Relaxed crystal structures

MnNi14Al (P4/mmm), relaxed in r2SCAN:
{"group": "P4/mmm", "cell": {"a": 4.96, "c": 7.032}, "sites": [["Mn", "1a", 0, 0, 0], ["Ni", "1b", 0, 0, 0.5], ["Ni", "1d", 0.5, 0.5, 0.5], ["Ni", "2e", 0, 0.5, 0.5], ["Ni", "2f", 0, 0.5, 0], ["Ni", "8r", 0.2506, 0.2506, 0.2555], ["Al", "1c", 0.5, 0.5, 0]]}
